Relaxed surfaces of CaSc5Pd6 (P4/mmm)

Miller indices refer to the conventional cell with roughly a = 3.3 Å, c = 20.1 Å. A slab's termination, or an adsorbate's site, needn't be the most stable one. Unless it was free, the lattice is the bulk crystal's, which may come from another functional.

A (001) slab (2 Ca, 12 Pd and 10 Sc atoms), relaxed in r2SCAN:
24
Lattice="4.701 0 0 0 4.701 0 0 0 35.1081" pbc="T T F"
Ca 0 0 7.77
Pd 2.351 0 9.592
Pd 0 2.351 9.592
Sc 2.351 2.351 10.921
Sc 0 0 11.09
Pd 2.351 0 12.707
Pd 0 2.351 12.707
Sc 0 0 14.308
Sc 2.351 2.351 14.261
Pd 2.351 0 15.927
Pd 0 2.351 15.927
Sc 2.351 2.351 17.545
Sc 0 0 17.563
Pd 2.351 0 19.181
Pd 0 2.351 19.181
Sc 0 0 20.847
Sc 2.351 2.351 20.8
Pd 2.351 0 22.401
Pd 0 2.351 22.401
Sc 2.351 2.351 24.018
Sc 0 0 24.188
Pd 2.351 0 25.516
Pd 0 2.351 25.516
Ca 2.351 2.351 27.338

A (001) slab (1 Ca, 6 Pd and 5 Sc atoms), relaxed in r2SCAN with the first 6 atoms held:
12
Lattice="3.3241 0 0 0 3.3241 0 0 0 33.0232" pbc="T T F"
Pd 1.662 1.662 12.739
Sc 0 0 14.308
Pd 1.662 1.662 15.945
Sc 0 0 17.554
Pd 1.662 1.662 19.163
Sc 0 0 20.8
Ca 0 0 7.644
Pd 1.662 1.662 9.536
Sc 0 0 11.038
Pd 1.662 1.662 22.396
Sc 0 0 24.102
Pd 1.662 1.662 25.448
